Relaxed structures: GaAs0.8125P0.1875/GaAs0.375P0.625 on GaAs(001)

Each layer is strained to the substrate's lattice, and an alloy is one quasirandom cell.

A superlattice of the two layers (As31Ga48P17), relaxed in r2SCAN:
96
Lattice="7.9917 0 0 0 7.9917 0 0 0 32.8981" pbc="T T T"
Ga 4.007 3.999 0.706
Ga 7.98 4.046 0.693
Ga 7.98 7.941 0.693
Ga 4.007 7.988 0.706
As 1.997 4.013 2.095
As 5.994 4.012 2.118
As 1.997 7.975 2.095
As 5.994 7.975 2.118
Ga 1.987 1.998 3.479
Ga 6.004 1.998 3.493
Ga 2.04 5.994 3.531
Ga 5.951 5.994 3.544
As 0.003 1.998 4.909
As 3.992 1.998 4.872
As 0.002 5.994 4.909
P 3.992 5.994 4.888
Ga 3.994 4.038 6.238
Ga 3.994 7.949 6.238
Ga 0.001 3.998 6.314
Ga 0.001 7.989 6.314
As 2.025 4.002 7.681
As 5.967 4.002 7.681
As 2.025 7.986 7.681
As 5.967 7.986 7.681
Ga 2.055 1.998 9.08
Ga 5.937 1.998 9.084
Ga 2.049 5.994 9.09
Ga 5.943 5.994 9.094
As 0.003 1.998 10.443
P 3.993 1.998 10.445
As 0.004 5.994 10.443
P 3.992 5.994 10.447
Ga 3.991 0.001 11.759
Ga 0.005 4.002 11.846
Ga 3.991 3.995 11.759
Ga 0.005 7.986 11.846
As 2.026 4.002 13.222
As 5.967 4.002 13.196
As 2.026 7.986 13.222
As 5.967 7.985 13.196
Ga 2.02 1.998 14.619
Ga 5.973 1.998 14.582
Ga 2.059 5.994 14.647
Ga 5.936 5.994 14.611
As 4.015 1.998 16.028
As 7.973 1.998 15.978
P 4.017 5.994 16.004
As 7.975 5.994 15.973
Ga 7.941 3.999 17.378
Ga 4.048 4.053 17.377
Ga 4.048 7.935 17.377
Ga 7.941 7.988 17.378
As 1.995 4.013 18.728
P 5.998 4.013 18.739
As 1.995 7.974 18.728
P 5.998 7.975 18.739
Ga 5.99 1.998 20.034
Ga 2.004 1.998 20.099
Ga 1.951 5.994 20.149
Ga 6.038 5.994 20.083
As 4.01 1.998 21.476
As 7.979 1.998 21.463
As 4.008 5.994 21.476
P 7.977 5.994 21.467
Ga 7.986 4.046 22.825
Ga 7.986 7.941 22.825
Ga 4.001 3.998 22.877
Ga 4.001 7.989 22.877
P 1.982 4.009 24.16
P 6.009 4.009 24.156
P 1.982 7.979 24.16
P 6.009 7.978 24.156
Ga 6.045 1.998 25.433
Ga 1.946 1.998 25.454
Ga 1.995 5.994 25.496
Ga 5.998 5.994 25.475
As 4.01 1.998 26.799
P 7.977 1.998 26.795
P 4.012 5.994 26.794
P 7.977 5.994 26.794
Ga 7.946 3.999 28.1
Ga 7.946 7.989 28.1
Ga 4.045 4.049 28.15
Ga 4.045 7.939 28.15
As 1.982 4.012 29.48
P 6.013 4.011 29.481
As 1.982 7.976 29.48
P 6.013 7.977 29.481
Ga 1.991 1.998 30.849
Ga 6.003 1.998 30.773
Ga 6.053 5.994 30.822
Ga 1.936 5.994 30.899
As 4.015 1.998 32.206
As 7.974 1.998 32.229
As 4.012 5.994 32.202
P 7.972 5.994 32.228
